Relaxed crystal structures

Mg5Ga2 (Ibam), relaxed in PBE:
{"group": "Ibam", "cell": {"a": 13.728, "b": 7.013, "c": 6.028}, "sites": [["Ga", "8j", 0.1226, 0.2637, 0], ["Mg", "8j", 0.0836, 0.6546, 0], ["Mg", "8f", 0.2325, 0, 0.25], ["Mg", "4a", 0, 0, 0.25]]}

EuMgGa (Pnma), relaxed in PBE:
{"group": "Pnma", "cell": {"a": 7.761, "b": 4.631, "c": 8.518}, "sites": [["Eu", "4c", 0.016, 0.25, 0.6798], ["Mg", "4c", 0.1473, 0.25, 0.0606], ["Ga", "4c", 0.2788, 0.25, 0.3801]]}

Mg2In5Ga (P4/mmm), relaxed in PBE:
{"group": "P4/mmm", "cell": {"a": 4.57, "c": 9.308}, "sites": [["Mg", "1a", 0, 0, 0], ["Mg", "1b", 0, 0, 0.5], ["Ga", "1c", 0.5, 0.5, 0], ["In", "1d", 0.5, 0.5, 0.5], ["In", "4i", 0, 0.5, 0.2417]]}

Mg2In4GaSn (P4/mmm), relaxed in PBE:
{"group": "P4/mmm", "cell": {"a": 4.562, "c": 9.437}, "sites": [["Mg", "1a", 0, 0, 0], ["Mg", "1b", 0, 0, 0.5], ["Ga", "1c", 0.5, 0.5, 0], ["Sn", "1d", 0.5, 0.5, 0.5], ["In", "4i", 0, 0.5, 0.2395]]}

Mg2In5Ga (P4/mmm), relaxed in PBE:
{"group": "P4/mmm", "cell": {"a": 3.276, "c": 18.338}, "sites": [["Ga", "1a", 0, 0, 0], ["Mg", "2h", 0.5, 0.5, 0.0986], ["In", "2g", 0, 0, 0.2215], ["In", "2h", 0.5, 0.5, 0.3603], ["In", "1b", 0, 0, 0.5]]}

MgIn2Ga (P4/nmm), relaxed in PBE:
{"group": "P4/nmm", "origin": 2, "cell": {"a": 3.425, "c": 16.129}, "sites": [["Ga", "2c", 0.25, 0.25, 0.0444], ["Mg", "2c", 0.25, 0.25, 0.85], ["In", "2c", 0.25, 0.25, 0.2797], ["In", "2c", 0.25, 0.25, 0.574]]}

Mg2In5Ga (P4mm), relaxed in PBE:
{"group": "P4mm", "cell": {"a": 3.281, "c": 18.284}, "sites": [["Ga", "1a", 0, 0, 0], ["Mg", "1b", 0.5, 0.5, 0.1021], ["In", "1a", 0, 0, 0.2229], ["Mg", "1b", 0.5, 0.5, 0.3415], ["In", "1a", 0, 0, 0.4632], ["In", "1b", 0.5, 0.5, 0.6024], ["In", "1a", 0, 0, 0.7426], ["In", "1b", 0.5, 0.5, 0.8828]]}
